Relaxed structures: Fm-3m CaF2(111) on R-3m RbTmS2(0001)

2 cells of CaF2(111) on 2 of RbTmS2(0001), with [10-1] along [11-20]; the film is strained by +3.8% and +3.8% in the plane and −3.5% along its normal. The learned potential PET-MAD placed the film on the substrate, for up to three pairs of terminations. DFT then relaxed up to 6 Å on each side of the interface, with the rest of the substrate held and the rest of the film rigid, and the same atoms of each slab alone.

The interface (12 Ca, 24 F, 6 Rb, 12 S and 6 Tm atoms), relaxed in r2SCAN+rVV10:
60
Lattice="-1.9909 3.4483 0 -5.9726 -3.4483 0 0 0 56" pbc="T T F"
Rb -4.003 -0.012 7.486
S -1.996 -1.15 9.554
S -5.975 -1.148 9.572
Tm -1.981 1.154 11.041
Tm -4.003 -2.309 11.072
S -3.973 0.008 12.565
S -0.014 -0.006 12.566
Rb -5.973 -1.149 14.888
Rb -1.991 -1.149 14.888
S -3.982 -2.299 17.238
S -1.991 1.149 17.238
Tm -3.982 0 18.691
Tm 0 0 18.691
S -5.973 -1.149 20.144
S -1.991 -1.149 20.144
Rb -3.982 -2.299 22.493
Rb -1.991 1.149 22.493
S -1.992 3.444 24.841
S -3.987 -0.006 24.859
Tm -5.998 -1.168 26.304
Tm -3.964 2.305 26.302
S -5.991 1.134 27.74
S -1.981 1.151 27.77
Rb -4 -0.018 29.743
F -3.979 2.272 31.83
F -5.854 -1.11 31.958
Ca -1.892 1.177 32.535
Ca -5.926 1.148 32.646
F -7.923 -0.007 33.298
F -3.886 0.027 33.329
F -5.914 1.153 34.897
F -1.91 1.166 34.855
Ca -7.905 0.003 35.6
Ca -3.903 0.015 35.605
F -5.905 -1.141 36.324
F -3.911 2.309 36.321
F -7.896 0.008 37.906
F -3.914 0.008 37.906
Ca -5.904 -1.141 38.625
Ca -3.913 2.307 38.625
F -5.903 1.157 39.344
F -1.921 1.157 39.344
F -5.905 -1.141 40.93
F -3.914 2.307 40.93
Ca -5.904 1.158 41.649
Ca -1.922 1.158 41.649
F -7.894 0.008 42.368
F -3.912 0.008 42.368
F -5.904 1.156 43.956
F -1.922 1.156 43.956
Ca -7.892 0.011 44.678
Ca -3.91 0.011 44.678
F -5.903 -1.145 45.404
F -3.913 2.304 45.404
F -7.897 0.002 46.959
F -3.916 0.002 46.959
Ca -5.902 -1.147 47.694
Ca -3.912 2.302 47.694
F -5.907 1.151 48.434
F -1.925 1.151 48.434

The strained slab of Fm-3m CaF2(111) alone (12 Ca and 24 F atoms), relaxed in r2SCAN+rVV10:
36
Lattice="-1.9909 3.4483 0 -5.9726 -3.4483 0 0 0 30.24" pbc="T T F"
F -5.902 -1.148 6.851
F -3.911 2.302 6.851
Ca -5.903 1.153 7.572
Ca -1.92 1.151 7.572
F -7.893 0.002 8.302
F -3.911 0.003 8.302
F -5.903 1.151 9.855
F -1.921 1.151 9.854
Ca -7.896 0.002 10.585
Ca -3.914 0.002 10.585
F -5.904 -1.147 11.306
F -3.913 2.301 11.306
F -7.897 0.002 12.89
F -3.916 0.002 12.89
Ca -5.905 -1.148 13.609
Ca -3.914 2.301 13.609
F -5.905 1.15 14.328
F -1.923 1.15 14.328
F -5.906 -1.148 15.914
F -3.916 2.3 15.914
Ca -5.905 1.151 16.634
Ca -1.923 1.151 16.634
F -7.896 0.001 17.352
F -3.914 0.001 17.352
F -5.906 1.149 18.94
F -1.924 1.149 18.94
Ca -7.893 0.004 19.663
Ca -3.912 0.004 19.663
F -5.905 -1.151 20.389
F -3.914 2.297 20.389
F -7.899 -0.004 21.943
F -3.917 -0.004 21.943
Ca -5.904 -1.153 22.679
Ca -3.913 2.295 22.679
F -5.908 1.144 23.419
F -1.927 1.144 23.419
